Relaxed structures: P43212 SiO2(100) on R-3m Bi2Te2Se(0001)

1 cell of SiO2(100) on 4 of Bi2Te2Se(0001), with [010] along [10-10]; the film is strained by +0.2% and −0.8% in the plane and +0.0% along its normal. The learned potential PET-MAD placed the film on the substrate, for up to three pairs of terminations. DFT then relaxed up to 6 Å on each side of the interface, with the rest of the substrate held and the rest of the film rigid, and the same atoms of each slab alone.

The interface (24 Bi, 60 O, 12 Se, 30 Si and 24 Te atoms), relaxed in r2SCAN+rVV10:
150
Lattice="0 7.4588 0 -8.6126 0 0 0 0 60.48" pbc="T T F"
Te -8.604 0.005 6.643
Te -4.298 0.005 6.643
Te -6.451 3.734 6.643
Te -2.145 3.734 6.643
Bi -6.453 1.248 8.398
Bi -2.147 1.248 8.398
Bi -8.606 4.977 8.398
Bi -4.3 4.977 8.398
Se -8.608 2.49 10.249
Se -4.302 2.49 10.249
Se -6.455 6.219 10.249
Se -2.148 6.219 10.249
Bi -4.306 0 12.085
Bi 0 0 12.085
Bi -6.46 3.729 12.085
Bi -2.153 3.729 12.085
Te -6.46 1.243 13.844
Te -2.153 1.243 13.844
Te -4.306 4.973 13.844
Te 0 4.973 13.844
Te -4.306 2.486 16.948
Te 0 2.486 16.948
Te -6.46 6.216 16.948
Te -2.153 6.216 16.948
Bi -4.306 0 18.707
Bi 0 0 18.707
Bi -6.46 3.729 18.707
Bi -2.153 3.729 18.707
Se -6.46 1.243 20.553
Se -2.153 1.243 20.553
Se -4.306 4.973 20.553
Se 0 4.973 20.553
Bi -4.306 2.486 22.4
Bi 0 2.486 22.4
Bi -6.46 6.216 22.4
Bi -2.153 6.216 22.4
Te -4.306 0 24.159
Te 0 0 24.159
Te -6.46 3.729 24.159
Te -2.153 3.729 24.159
Te -6.46 1.243 27.263
Te -2.153 1.243 27.263
Te -4.306 4.973 27.263
Te 0 4.973 27.263
Bi -4.306 2.486 29.022
Bi 0 2.486 29.022
Bi -6.46 6.216 29.022
Bi -2.153 6.216 29.022
Se -6.539 3.787 30.829
Se -4.275 7.407 30.806
Se -2.097 3.723 30.931
Se -0.04 7.408 30.942
Bi -4.174 5.03 32.436
Bi -1.988 1.048 32.613
Bi -6.686 1.544 32.655
Bi -0.108 4.653 33.835
Te -6.215 6.42 34.274
Te -4.384 2.58 34.404
Te -2.487 6.258 34.514
Te -0.208 1.819 34.889
O -0.161 4.895 35.976
O -1.425 1.264 36.674
Si -5.482 2.579 36.689
Si -5.861 7.025 36.716
O -6.196 1.138 36.813
O -6.555 3.741 36.845
Si -7.759 4.804 37.187
O -4.397 6.664 37.259
O -7.004 6.223 37.482
O -4.324 2.642 37.77
Si -1.419 1.121 38.249
O -8.466 4.43 38.575
O -3.134 4.792 38.637
Si -3.564 6.339 38.64
O -2.273 7.265 38.714
O -8.589 0.977 38.984
O -2.045 2.425 39.019
Si -3.413 3.244 38.963
O -4.517 6.603 39.902
Si -8.049 4.421 40.136
Si -7.963 1.385 40.411
O -4.202 3.004 40.351
O -6.814 5.41 40.422
O -6.57 0.598 40.504
O -7.578 2.941 40.52
Si -5.856 6.653 40.779
O -0.719 4.852 40.998
O -0.303 1.042 41.674
Si -3.755 2.892 41.902
O -2.84 1.607 42.21
O -2.95 4.235 42.253
Si -1.598 5.092 42.321
O -5.454 6.626 42.327
O -2.023 6.634 42.373
Si -1.573 0.699 42.593
O -5.091 2.843 42.787
O -0.8 4.675 43.655
Si -5.892 6.851 43.857
O -6.315 0.918 44.108
O -1.132 0.943 44.117
Si -5.903 2.467 44.123
O -7.259 3.319 44.169
O -7.182 5.96 44.218
Si -8.07 4.658 44.533
O -4.632 6.455 44.772
O -5.021 2.771 45.434
Si -1.568 0.934 45.661
O -2.479 2.223 45.965
O -2.382 7.055 46.01
O -3.302 4.65 46.123
O -8.487 4.651 46.084
Si -3.73 6.192 46.079
Si -3.749 3.126 46.348
O -0.232 0.979 46.548
O -4.527 6.597 47.415
Si -8.051 4.434 47.615
O -6.671 0.513 47.926
Si -8.033 1.357 47.882
O -7.627 2.908 47.87
O -4.186 2.878 47.873
O -6.767 5.33 47.976
Si -5.87 6.626 48.293
O -0.703 4.828 48.525
O -0.337 0.824 49.17
Si -3.643 2.726 49.379
O -2.924 1.234 49.519
O -5.371 6.586 49.796
O -2.605 3.88 49.937
Si -1.269 4.805 49.994
Si -1.576 0.631 50.171
O -4.958 2.878 50.28
O -1.866 6.383 50.617
O -0.125 4.278 50.945
Si -5.651 6.803 51.365
O -6.012 0.884 51.586
O -1.334 1.375 51.557
Si -5.526 2.4 51.737
O -6.825 5.862 51.842
O -4.16 6.467 51.964
O -6.58 3.401 52.303
Si -7.735 4.561 52.292
Si -2.654 6.085 52.323
O -4.092 2.414 52.64
O -2.601 4.552 52.783
Si -2.688 3.001 53.004
Si -0.814 0.884 53.142
O -1.855 7.061 53.305
O -7.923 0.786 53.429
O -0.049 4.681 53.5
O -1.708 2.139 53.844

The strained slab of P43212 SiO2(100) alone (60 O and 30 Si atoms), relaxed in r2SCAN+rVV10:
90
Lattice="0 7.4588 0 -8.6126 0 0 0 0 30.72" pbc="T T F"
O -7.796 5.779 6.475
O -6.666 0.952 6.611
O -0.888 3.588 6.708
O -6.815 3.604 7.217
Si -8.334 4.405 7.245
Si -7.322 7.045 7.311
Si -6.157 2.229 7.371
O -0.222 0.298 7.672
O -5.83 6.536 8.032
O -4.904 2.106 8.295
O -2.98 7.011 8.258
Si -1.684 0.577 8.491
O -2.39 2.088 8.603
O -3.906 4.533 8.555
Si -4.335 6.137 8.703
O -8.354 4.877 8.866
Si -3.691 2.978 9.05
O -0.978 0.39 9.925
O -7.926 2.644 10.193
O -4.606 6.418 10.283
Si -8.109 4.295 10.352
O -6.933 0.19 10.586
Si -8.291 1.094 10.602
O -4.003 2.892 10.645
O -6.769 5.009 10.979
Si -5.971 6.428 11.157
O -0.707 4.68 11.365
O -0.288 1.043 12.041
Si -3.74 2.893 12.27
O -2.825 1.608 12.577
O -2.935 4.236 12.62
Si -1.583 5.093 12.689
O -5.44 6.626 12.695
O -2.009 6.635 12.741
Si -1.559 0.7 12.96
O -5.077 2.844 13.154
O -0.786 4.676 14.022
Si -5.878 6.851 14.224
O -6.3 0.919 14.475
O -1.118 0.944 14.485
Si -5.888 2.468 14.49
O -7.245 3.319 14.536
O -7.167 5.961 14.586
Si -8.056 4.659 14.901
O -4.617 6.456 15.139
O -5.006 2.772 15.801
Si -1.554 0.935 16.029
O -2.465 2.224 16.332
Si -3.716 6.192 16.446
O -2.368 7.056 16.378
O -8.473 4.652 16.451
O -3.287 4.65 16.49
Si -3.735 3.127 16.716
O -0.218 0.98 16.915
O -4.513 6.597 17.782
Si -8.037 4.434 17.982
Si -8.018 1.358 18.25
O -7.612 2.909 18.238
O -4.172 2.879 18.24
O -6.657 0.513 18.293
O -6.753 5.331 18.343
Si -5.856 6.627 18.66
O -0.689 4.829 18.892
O -0.322 0.825 19.537
Si -3.629 2.727 19.747
O -2.91 1.235 19.886
O -5.357 6.587 20.163
O -2.591 3.881 20.304
Si -1.254 4.806 20.361
Si -1.562 0.632 20.538
O -4.943 2.879 20.647
O -1.852 6.384 20.985
O -0.111 4.279 21.312
Si -5.637 6.803 21.732
O -1.319 1.376 21.924
O -5.998 0.885 21.954
Si -5.512 2.401 22.105
O -6.811 5.862 22.21
O -4.146 6.467 22.332
O -6.566 3.402 22.671
Si -7.72 4.562 22.659
Si -2.639 6.086 22.691
O -4.077 2.415 23.008
O -2.587 4.552 23.15
Si -2.673 3.002 23.372
Si -0.8 0.885 23.509
O -1.841 7.061 23.673
O -7.909 0.787 23.796
O -0.035 4.681 23.867
O -1.694 2.14 24.211

The interface (24 Bi, 60 O, 12 Se, 30 Si and 24 Te atoms), relaxed in r2SCAN+rVV10:
150
Lattice="0 7.4588 0 -8.6126 0 0 0 0 60.48" pbc="T T F"
Te -8.604 0.005 6.566
Te -4.298 0.005 6.566
Te -6.451 3.734 6.566
Te -2.145 3.734 6.566
Bi -6.453 1.248 8.321
Bi -2.147 1.248 8.321
Bi -8.606 4.977 8.321
Bi -4.3 4.977 8.321
Se -8.608 2.49 10.172
Se -4.302 2.49 10.172
Se -6.455 6.219 10.172
Se -2.148 6.219 10.172
Bi -4.306 0 12.008
Bi 0 0 12.008
Bi -6.46 3.729 12.008
Bi -2.153 3.729 12.008
Te -6.46 1.243 13.767
Te -2.153 1.243 13.767
Te -4.306 4.973 13.767
Te 0 4.973 13.767
Te -4.306 2.486 16.871
Te 0 2.486 16.871
Te -6.46 6.216 16.871
Te -2.153 6.216 16.871
Bi -4.306 0 18.63
Bi 0 0 18.63
Bi -6.46 3.729 18.63
Bi -2.153 3.729 18.63
Se -6.46 1.243 20.477
Se -2.153 1.243 20.477
Se -4.306 4.973 20.477
Se 0 4.973 20.477
Bi -4.306 2.486 22.323
Bi 0 2.486 22.323
Bi -6.46 6.216 22.323
Bi -2.153 6.216 22.323
Te -4.306 0 24.082
Te 0 0 24.082
Te -6.46 3.729 24.082
Te -2.153 3.729 24.082
Te -6.46 1.243 27.186
Te -2.153 1.243 27.186
Te -4.306 4.973 27.186
Te 0 4.973 27.186
Bi -4.306 2.486 28.945
Bi 0 2.486 28.945
Bi -6.46 6.216 28.945
Bi -2.153 6.216 28.945
Se -0.106 7.428 30.715
Se -2.146 3.765 30.823
Se -4.217 7.425 30.765
Se -6.412 3.823 30.865
Bi -2.004 1.327 32.617
Bi -4.407 5.216 32.6
Bi -6.618 0.918 32.664
Bi -8.348 4.828 32.726
Te -4.476 2.382 34.096
Te -2.019 6.296 34.339
Te -8.501 2.359 34.446
Te -6.421 6.011 34.744
O -2.084 3.474 35.594
Si -4.681 1.686 36.51
O -6.274 4.724 36.471
O -3.915 0.276 36.68
Si -2.683 6.716 36.802
O -6.209 1.499 36.963
Si -2.652 3.72 37.027
O -3.158 5.276 37.245
O -4.034 2.869 37.35
O -1.53 7.305 37.727
Si -6.708 4.885 38
O -7.992 5.882 38.14
O -1.736 3.336 38.312
Si -6.761 1.889 38.467
O -7.125 3.436 38.599
O -8.096 1.049 38.67
Si -0.246 7.102 38.716
O -5.539 5.461 38.962
O -5.641 1.453 39.533
Si -2.295 3.27 39.828
O -3.254 4.534 40.082
O -3.113 1.922 40.176
Si -4.54 5.483 40.224
O -0.676 6.882 40.25
O -3.992 6.993 40.332
Si -4.432 1.067 40.524
O -0.99 3.3 40.748
O -5.295 5.033 41.575
Si -0.206 7.196 41.774
O -8.394 1.263 42.03
O -4.955 1.293 42.033
Si -0.188 2.814 42.042
O -7.439 3.658 42.085
O -7.535 6.3 42.135
Si -6.638 5.003 42.452
O -1.471 6.802 42.685
O -1.071 3.129 43.349
Si -4.522 1.279 43.578
O -3.607 2.564 43.885
O -3.717 7.395 43.929
O -6.222 5.004 44.003
O -2.792 4.995 44.049
Si -2.365 6.538 43.997
Si -2.341 3.472 44.268
O -5.859 1.328 44.462
O -1.568 6.954 45.33
Si -6.66 4.779 45.532
O -8.027 0.852 45.844
Si -6.671 1.704 45.798
O -1.9 3.228 45.793
O -7.082 3.253 45.783
O -7.95 5.669 45.894
Si -0.226 6.972 46.209
O -5.399 5.175 46.447
O -5.788 1.4 47.109
Si -2.336 3.237 47.337
O -3.247 1.948 47.64
O -3.15 4.575 47.686
Si -4.498 5.438 47.754
O -4.07 6.98 47.798
O -0.642 6.979 47.759
Si -4.517 1.045 48.023
O -1 3.192 48.223
O -5.328 5.09 49.088
Si -0.315 7.111 49.323
O -7.366 3.53 49.477
O -4.94 1.33 49.558
Si -0.201 2.808 49.562
O -8.577 1.195 49.702
O -7.66 6.195 49.754
Si -6.67 4.912 49.949
O -1.615 6.633 50.158
O -0.958 3.379 50.834
Si -4.394 1.336 51.069
O -3.389 2.52 51.367
O -3.842 7.318 51.414
O -6.238 4.794 51.493
Si -2.491 6.454 51.511
O -2.697 4.946 51.931
O -5.782 1.534 51.984
Si -2.113 3.384 52.024
O -1.587 7.288 52.67
Si -6.853 2.077 52.968
Si -6.465 5.079 53.081
O -8.06 5.729 53.066
Si -0.099 7.132 53.082
O -1.542 2.861 53.361
O -7.88 0.971 53.484
O -6.855 3.485 53.613
O -5.529 5.917 53.934

The strained slab of P43212 SiO2(100) alone (60 O and 30 Si atoms), relaxed in r2SCAN+rVV10:
90
Lattice="0 7.4588 0 -8.6126 0 0 0 0 32" pbc="T T F"
O -3.5 2.65 6.992
O -6.047 4.636 7.562
Si -4.639 1.868 7.925
O -3.174 5.219 7.886
O -6.209 1.598 8.011
O -4.005 0.337 8.071
Si -3.156 3.639 8.278
Si -2.995 6.675 8.427
Si -6.595 4.84 8.986
O -1.611 7.072 8.987
O -4.359 2.942 9.151
O -7.873 5.884 9.227
O -1.901 3.371 9.282
Si -6.83 1.92 9.521
O -8.195 1.071 9.603
O -7.128 3.466 9.766
Si -0.161 7.047 9.797
O -5.426 5.471 10.009
O -5.793 1.31 10.64
Si -2.314 3.272 10.886
O -3.167 4.617 11.173
O -3.176 1.962 11.279
Si -4.518 5.497 11.317
O -0.615 6.879 11.328
O -3.958 7.021 11.375
Si -4.499 1.079 11.579
O -0.982 3.242 11.774
O -5.29 5.037 12.648
Si -0.201 7.2 12.847
O -8.389 1.267 13.103
O -4.949 1.297 13.106
Si -0.183 2.818 13.115
O -7.434 3.662 13.158
O -7.53 6.303 13.208
Si -6.633 5.007 13.525
O -1.466 6.806 13.758
O -1.065 3.133 14.422
Si -4.518 1.282 14.65
O -3.602 2.568 14.958
O -3.712 7.399 15.002
O -6.217 5.008 15.076
O -2.787 4.999 15.122
Si -2.361 6.541 15.07
Si -2.336 3.476 15.341
O -5.854 1.332 15.535
O -1.563 6.958 16.403
Si -6.655 4.783 16.605
O -8.022 0.856 16.917
Si -6.666 1.707 16.871
O -1.895 3.231 16.866
O -7.077 3.256 16.856
O -7.945 5.673 16.967
Si -0.22 6.976 17.282
O -5.394 5.178 17.52
O -5.783 1.403 18.182
Si -2.331 3.241 18.41
O -3.242 1.952 18.713
O -3.145 4.579 18.759
Si -4.493 5.442 18.827
O -0.637 6.983 18.832
O -4.065 6.984 18.871
Si -4.512 1.049 19.096
O -0.995 3.196 19.296
O -5.323 5.094 20.161
Si -0.31 7.115 20.396
O -7.361 3.534 20.55
O -4.935 1.334 20.631
Si -0.196 2.812 20.635
O -8.572 1.199 20.775
O -7.655 6.199 20.827
Si -6.665 4.916 21.022
O -1.611 6.637 21.231
O -0.953 3.383 21.907
Si -4.389 1.34 22.142
O -3.384 2.524 22.44
O -3.837 7.321 22.487
O -6.233 4.798 22.566
Si -2.486 6.457 22.584
O -2.692 4.95 23.004
O -5.777 1.538 23.057
Si -2.108 3.387 23.097
O -1.582 7.292 23.743
Si -6.848 2.08 24.041
O -8.055 5.732 24.139
Si -6.46 5.083 24.154
Si -0.094 7.136 24.155
O -1.538 2.865 24.433
O -7.875 0.975 24.557
O -6.85 3.489 24.686
O -5.524 5.921 25.007

The interface (24 Bi, 60 O, 12 Se, 30 Si and 24 Te atoms), relaxed in r2SCAN+rVV10:
150
Lattice="0 7.4588 0 -8.6126 0 0 0 0 64" pbc="T T F"
Te -8.604 0.005 7.374
Te -4.298 0.005 7.374
Te -6.451 3.734 7.374
Te -2.145 3.734 7.374
Bi -6.453 1.248 9.129
Bi -2.147 1.248 9.129
Bi -8.606 4.977 9.129
Bi -4.3 4.977 9.129
Se -8.608 2.49 10.98
Se -4.302 2.49 10.98
Se -6.455 6.219 10.98
Se -2.148 6.219 10.98
Bi -4.306 0 12.816
Bi 0 0 12.816
Bi -6.46 3.729 12.816
Bi -2.153 3.729 12.816
Te -6.46 1.243 14.575
Te -2.153 1.243 14.575
Te -4.306 4.973 14.575
Te 0 4.973 14.575
Te -4.306 2.486 17.679
Te 0 2.486 17.679
Te -6.46 6.216 17.679
Te -2.153 6.216 17.679
Bi -4.306 0 19.438
Bi 0 0 19.438
Bi -6.46 3.729 19.438
Bi -2.153 3.729 19.438
Se -6.46 1.243 21.285
Se -2.153 1.243 21.285
Se -4.306 4.973 21.285
Se 0 4.973 21.285
Bi -4.306 2.486 23.131
Bi 0 2.486 23.131
Bi -6.46 6.216 23.131
Bi -2.153 6.216 23.131
Te -4.306 0 24.89
Te 0 0 24.89
Te -6.46 3.729 24.89
Te -2.153 3.729 24.89
Te -6.46 1.243 27.994
Te -2.153 1.243 27.994
Te -4.306 4.973 27.994
Te 0 4.973 27.994
Bi -4.306 2.486 29.753
Bi 0 2.486 29.753
Bi -6.46 6.216 29.753
Bi -2.153 6.216 29.753
Se -6.439 3.8 31.509
Se -2.193 3.734 31.593
Se -8.551 0.052 31.657
Se -4.355 7.299 31.676
Bi -0.049 4.968 33.4
Bi -1.998 1.069 33.506
Bi -6.428 1.325 33.544
Bi -4.356 5.095 33.461
Te -6.566 6.343 35.097
Te -0.048 2.436 35.19
Te -2.117 6.136 35.251
Te -4.1 2.382 35.387
O -6.627 3.915 36.161
O -3.821 5.252 37.169
Si -6.609 3.957 37.715
Si -4.597 1.743 37.817
O -5.032 0.204 37.853
Si -4.688 6.068 38.157
O -5.77 2.696 38.377
O -8.125 3.721 38.373
O -6.16 5.357 38.462
O -3.367 1.951 38.892
O -0.574 6.029 39.294
Si -0.221 4.431 39.588
O -3.997 6.19 39.663
Si -0.091 7.455 39.681
O -1.077 1.184 39.805
O -1.652 3.757 39.863
Si -2.301 2.297 40.001
O -7.276 0.205 40.278
O -7.946 4.404 40.949
Si -4.419 6.07 41.172
O -2.764 2.161 41.548
O -6.333 2.338 41.506
O -5.361 4.792 41.512
Si -6.504 0.756 41.63
O -5.118 7.44 41.719
Si -6.665 3.899 41.788
O -3.055 5.937 42.016
O -7.405 0.295 42.885
Si -2.316 2.458 43.084
O -7.064 4.013 43.343
O -1.892 3.983 43.34
O -1.032 1.561 43.446
Si -2.298 5.535 43.352
O -0.936 6.379 43.395
Si -0.135 0.265 43.762
O -3.581 2.064 43.995
O -3.18 5.849 44.66
Si -6.633 3.999 44.888
O -5.827 2.657 45.239
O -5.717 5.285 45.195
O -8.332 0.266 45.313
Si -4.475 1.8 45.307
O -4.901 0.257 45.359
Si -4.451 6.193 45.578
O -7.969 4.049 45.773
O -3.678 2.216 46.641
Si -0.158 0.041 46.842
Si -0.168 4.424 47.108
O -4.01 5.948 47.103
O -0.58 5.973 47.093
O -1.447 0.931 47.204
O -1.524 3.573 47.154
Si -2.335 2.234 47.519
O -7.509 0.436 47.757
O -7.899 4.12 48.42
Si -4.446 5.957 48.647
O -5.357 4.668 48.95
O -5.26 7.295 48.996
Si -6.608 0.7 49.064
O -6.18 2.242 49.108
O -2.752 2.241 49.069
Si -6.627 3.765 49.334
O -3.11 5.912 49.533
O -7.37 0.241 50.391
Si -2.297 2.387 50.608
Si -2.302 5.506 50.849
O -0.949 1.557 50.884
O -7.039 4.074 50.886
O -1.988 3.945 50.981
O -0.968 6.372 50.972
Si -0.094 0.248 51.284
O -3.495 1.831 51.528
O -3.331 5.85 52.111
Si -6.625 3.966 52.433
O -5.69 2.723 52.694
O -8.207 0.223 52.776
O -5.846 5.371 52.828
Si -4.649 6.364 52.76
Si -4.298 1.926 52.934
O -4.82 0.366 53.229
O -7.935 3.882 53.375
O -1.057 5.87 54.03
O -3.504 2.572 54.14
Si -0.553 4.402 54.235
O -1.554 0.919 54.269
Si -0.237 7.402 54.288
O -1.283 3.382 55.145
Si -2.316 2.016 55.217
O -7.789 7.307 55.405
O -2.785 1.644 56.626

The strained slab of P43212 SiO2(100) alone (60 O and 30 Si atoms), relaxed in r2SCAN+rVV10:
90
Lattice="0 7.4588 0 -8.6126 0 0 0 0 34.56" pbc="T T F"
O -7.482 4.228 7.086
Si -6.505 4.093 8.24
O -5.399 2.829 8.298
O -3.982 0.315 8.403
O -5.605 5.466 8.643
Si -4.751 1.629 9.089
Si -4.89 6.708 9.291
O -7.3 3.8 9.735
O -5.801 0.562 9.847
O -3.704 2.291 10.177
O -0.569 5.742 10.181
O -1.236 3.254 10.556
Si -8.563 4.231 10.557
O -4.068 6.142 10.616
O -1.688 0.686 10.697
Si -0.463 7.19 10.739
Si -2.354 2.188 10.993
O -7.797 0.213 11.472
O -8.064 4.407 12.102
Si -4.482 6.024 12.159
O -6.446 2.308 12.467
O -5.398 4.718 12.467
Si -6.672 0.725 12.57
O -2.676 2.263 12.574
O -5.302 7.361 12.581
Si -6.723 3.868 12.832
O -3.13 5.947 13.057
O -7.415 0.325 13.936
Si -2.326 2.488 14.135
O -7.074 4.043 14.394
O -1.902 4.013 14.391
Si -2.308 5.565 14.403
O -0.946 6.409 14.446
O -1.042 1.591 14.496
Si -0.145 0.295 14.813
O -3.591 2.093 15.046
O -3.19 5.879 15.71
Si -6.642 4.029 15.939
O -5.727 5.315 16.246
O -5.837 2.686 16.29
O -8.342 0.296 16.364
O -4.911 0.287 16.41
Si -4.485 1.829 16.358
Si -4.461 6.222 16.629
O -7.979 4.079 16.823
O -3.688 2.246 17.691
Si -0.168 0.071 17.893
O -0.59 6.003 18.144
O -1.534 3.603 18.205
Si -0.178 4.454 18.159
O -4.02 5.978 18.154
O -1.457 0.961 18.255
Si -2.345 2.264 18.57
O -7.519 0.466 18.808
O -7.908 4.15 19.47
Si -4.456 5.987 19.698
O -5.367 4.698 20.001
O -5.27 7.325 20.047
Si -6.618 0.73 20.115
O -2.762 2.271 20.12
O -6.189 2.272 20.159
Si -6.637 3.795 20.385
O -3.12 5.942 20.584
O -7.38 0.271 21.442
Si -2.307 2.416 21.659
O -0.959 1.587 21.935
O -7.049 4.104 21.937
Si -2.312 5.536 21.9
O -1.998 3.975 22.032
O -0.978 6.402 22.023
Si -0.104 0.278 22.335
O -3.505 1.86 22.578
O -3.34 5.88 23.162
Si -6.635 3.996 23.484
O -5.7 2.753 23.745
O -8.217 0.253 23.826
Si -4.658 6.394 23.811
O -5.856 5.401 23.879
Si -4.308 1.956 23.985
O -4.83 0.395 24.28
O -7.945 3.912 24.426
O -1.067 5.9 25.081
O -3.514 2.602 25.191
O -1.564 0.948 25.32
Si -0.562 4.432 25.286
Si -0.247 7.432 25.339
O -1.293 3.412 26.196
Si -2.326 2.046 26.268
O -7.799 7.337 26.456
O -2.795 1.674 27.676
